Relaxed surfaces of N3Ti4Si2 (P63/mmc)

Miller indices refer to the conventional cell with roughly a = 3.0 Å, c = 26.8 Å. A slab's termination, or an adsorbate's site, needn't be the most stable one. Unless it was free, the lattice is the bulk crystal's, which may come from another functional.

A (10-10) slab (18 N, 12 Si and 24 Ti atoms), relaxed in RPBE:
54
Lattice="3.0109 0 0 0 27.2281 0 0 0 26.8685" pbc="T T F"
Si 0 19.251 7.732
Si 0 21.592 7.732
Ti 1.505 17.294 8.488
Ti 1.505 23.548 8.488
N 0 16.078 9.124
N 0 24.764 9.124
Ti 1.505 14.972 10.13
Ti 1.505 25.87 10.13
Si 1.505 19.27 10.164
Si 1.505 21.572 10.164
N 0 13.631 10.791
N 0 27.211 10.791
Ti 0 17.308 10.98
Ti 0 23.534 10.98
Ti 1.505 1.1 11.756
Ti 1.505 12.514 11.756
N 1.505 16.122 11.819
N 1.505 24.72 11.819
N 0 2.466 12.388
N 0 11.148 12.388
Ti 0 14.893 12.614
Ti 0 25.949 12.614
Si 0 19.231 12.856
Si 0 21.611 12.856
Ti 1.505 3.567 13.276
Ti 1.505 10.047 13.276
N 1.505 0 13.434
N 1.505 13.614 13.434
Ti 1.505 17.181 13.592
Ti 1.505 23.661 13.592
Si 0 5.617 14.012
Si 0 7.997 14.012
Ti 0 1.279 14.254
Ti 0 12.335 14.254
N 0 16.08 14.48
N 0 24.762 14.48
N 1.505 2.508 15.049
N 1.505 11.106 15.049
Ti 1.505 14.714 15.112
Ti 1.505 26.128 15.112
Ti 0 3.694 15.889
Ti 0 9.92 15.889
N 0 0.017 16.078
N 0 13.597 16.078
Ti 1.505 1.358 16.738
Si 1.505 5.656 16.704
Si 1.505 7.958 16.704
Ti 1.505 12.256 16.738
N 0 2.464 17.745
N 0 11.15 17.745
Ti 1.505 3.68 18.38
Ti 1.505 9.934 18.38
Si 0 5.637 19.136
Si 0 7.977 19.136

A (10-10) slab with CO added as an adsorbate (1 C, 36 N, 1 O, 24 Si and 48 Ti atoms), relaxed in RPBE with the first 88 atoms held:
110
Lattice="6.0219 0 0 0 27.2281 0 0 0 26.8685" pbc="T T F"
Si 0 19.251 6.482
Si 3.011 19.251 6.482
Si 0 21.592 6.482
Si 3.011 21.592 6.482
Ti 1.505 17.294 7.238
Ti 4.516 17.294 7.238
Ti 1.505 23.548 7.238
Ti 4.516 23.548 7.238
N 0 16.078 7.874
N 3.011 16.078 7.874
N 0 24.764 7.874
N 3.011 24.764 7.874
Ti 1.505 14.972 8.88
Ti 4.516 14.972 8.88
Si 1.505 19.27 8.914
Si 4.516 19.27 8.914
Si 1.505 21.572 8.914
Si 4.516 21.572 8.914
Ti 1.505 25.87 8.88
Ti 4.516 25.87 8.88
N 0 13.631 9.541
N 3.011 13.631 9.541
N 0 27.211 9.541
N 3.011 27.211 9.541
Ti 0 17.308 9.73
Ti 3.011 17.308 9.73
Ti 0 23.534 9.73
Ti 3.011 23.534 9.73
Ti 1.505 1.1 10.506
Ti 4.516 1.1 10.506
Ti 1.505 12.514 10.506
Ti 4.516 12.514 10.506
N 1.505 16.122 10.569
N 4.516 16.122 10.569
N 1.505 24.72 10.569
N 4.516 24.72 10.569
N 0 2.466 11.138
N 3.011 2.466 11.138
N 0 11.148 11.138
N 3.011 11.148 11.138
Ti 0 14.893 11.364
Ti 3.011 14.893 11.364
Ti 0 25.949 11.364
Ti 3.011 25.949 11.364
Si 0 19.231 11.606
Si 3.011 19.231 11.606
Si 0 21.611 11.606
Si 3.011 21.611 11.606
Ti 1.505 3.567 12.026
Ti 4.516 3.567 12.026
Ti 1.505 10.047 12.026
Ti 4.516 10.047 12.026
N 1.505 0 12.184
N 4.516 0 12.184
N 1.505 13.614 12.184
N 4.516 13.614 12.184
Ti 1.505 17.181 12.342
Ti 4.516 17.181 12.342
Ti 1.505 23.661 12.342
Ti 4.516 23.661 12.342
Si 0 5.617 12.762
Si 3.011 5.617 12.762
Si 0 7.997 12.762
Si 3.011 7.997 12.762
Ti 0 1.279 13.004
Ti 3.011 1.279 13.004
Ti 0 12.335 13.004
Ti 3.011 12.335 13.004
N 0 16.08 13.23
N 3.011 16.08 13.23
N 0 24.762 13.23
N 3.011 24.762 13.23
N 1.505 2.508 13.799
N 4.516 2.508 13.799
N 1.505 11.106 13.799
N 4.516 11.106 13.799
Ti 1.505 14.714 13.862
Ti 4.516 14.714 13.862
Ti 1.505 26.128 13.862
Ti 4.516 26.128 13.862
Ti 0 3.694 14.639
Ti 3.011 3.694 14.639
Ti 0 9.92 14.639
Ti 3.011 9.92 14.639
N 0 0.017 14.828
N 3.011 0.017 14.828
N 0 13.597 14.828
N 3.011 13.597 14.828
Si 4.518 5.654 15.428
Si 4.514 7.959 15.449
Ti 4.516 1.349 15.478
Ti 1.505 1.368 15.495
Si 1.504 7.946 15.482
Ti 1.505 12.254 15.49
Ti 4.516 12.258 15.487
Si 1.513 5.627 15.571
N 3.013 2.467 16.473
N 6.017 2.468 16.473
N 0.002 11.15 16.495
N 3.008 11.149 16.494
Ti 4.515 3.656 17.122
Ti 1.505 9.927 17.137
Ti 4.516 9.942 17.127
Ti 1.505 3.662 17.276
Si 3.087 5.641 17.888
Si 5.937 5.642 17.881
Si 3.035 7.987 17.904
Si 5.996 7.987 17.903
C 1.503 3.325 19.371
O 1.502 3.178 20.524

A (10-10) slab with CO added as an adsorbate (1 C, 36 N, 1 O, 24 Si and 48 Ti atoms), relaxed in RPBE with the first 88 atoms held:
110
Lattice="6.0219 0 0 0 27.2281 0 0 0 26.8685" pbc="T T F"
Si 0 19.251 6.482
Si 3.011 19.251 6.482
Si 0 21.592 6.482
Si 3.011 21.592 6.482
Ti 1.505 17.294 7.238
Ti 4.516 17.294 7.238
Ti 1.505 23.548 7.238
Ti 4.516 23.548 7.238
N 0 16.078 7.874
N 3.011 16.078 7.874
N 0 24.764 7.874
N 3.011 24.764 7.874
Ti 1.505 14.972 8.88
Ti 4.516 14.972 8.88
Si 1.505 19.27 8.914
Si 4.516 19.27 8.914
Si 1.505 21.572 8.914
Si 4.516 21.572 8.914
Ti 1.505 25.87 8.88
Ti 4.516 25.87 8.88
N 0 13.631 9.541
N 3.011 13.631 9.541
N 0 27.211 9.541
N 3.011 27.211 9.541
Ti 0 17.308 9.73
Ti 3.011 17.308 9.73
Ti 0 23.534 9.73
Ti 3.011 23.534 9.73
Ti 1.505 1.1 10.506
Ti 4.516 1.1 10.506
Ti 1.505 12.514 10.506
Ti 4.516 12.514 10.506
N 1.505 16.122 10.569
N 4.516 16.122 10.569
N 1.505 24.72 10.569
N 4.516 24.72 10.569
N 0 2.466 11.138
N 3.011 2.466 11.138
N 0 11.148 11.138
N 3.011 11.148 11.138
Ti 0 14.893 11.364
Ti 3.011 14.893 11.364
Ti 0 25.949 11.364
Ti 3.011 25.949 11.364
Si 0 19.231 11.606
Si 3.011 19.231 11.606
Si 0 21.611 11.606
Si 3.011 21.611 11.606
Ti 1.505 3.567 12.026
Ti 4.516 3.567 12.026
Ti 1.505 10.047 12.026
Ti 4.516 10.047 12.026
N 1.505 0 12.184
N 4.516 0 12.184
N 1.505 13.614 12.184
N 4.516 13.614 12.184
Ti 1.505 17.181 12.342
Ti 4.516 17.181 12.342
Ti 1.505 23.661 12.342
Ti 4.516 23.661 12.342
Si 0 5.617 12.762
Si 3.011 5.617 12.762
Si 0 7.997 12.762
Si 3.011 7.997 12.762
Ti 0 1.279 13.004
Ti 3.011 1.279 13.004
Ti 0 12.335 13.004
Ti 3.011 12.335 13.004
N 0 16.08 13.23
N 3.011 16.08 13.23
N 0 24.762 13.23
N 3.011 24.762 13.23
N 1.505 2.508 13.799
N 4.516 2.508 13.799
N 1.505 11.106 13.799
N 4.516 11.106 13.799
Ti 1.505 14.714 13.862
Ti 4.516 14.714 13.862
Ti 1.505 26.128 13.862
Ti 4.516 26.128 13.862
Ti 0 3.694 14.639
Ti 3.011 3.694 14.639
Ti 0 9.92 14.639
Ti 3.011 9.92 14.639
N 0 0.017 14.828
N 3.011 0.017 14.828
N 0 13.597 14.828
N 3.011 13.597 14.828
Ti 1.503 1.353 15.476
Ti 4.51 1.365 15.486
Si 1.544 5.632 15.49
Si 1.499 7.955 15.459
Si 4.516 7.955 15.497
Ti 1.5 12.261 15.485
Ti 4.512 12.256 15.488
Si 4.603 5.633 15.577
N 6.015 2.455 16.36
N 2.997 2.484 16.48
N 2.997 11.155 16.494
N 6.004 11.154 16.491
Ti 1.483 9.947 17.128
Ti 4.493 9.938 17.144
Ti 1.437 3.593 17.267
Ti 4.556 3.666 17.307
Si 2.808 5.642 17.868
Si 6.001 5.693 17.897
Si 2.941 7.988 17.876
Si 6 8.025 17.94
C 5.797 3.215 18.865
O 0.833 2.872 19.36
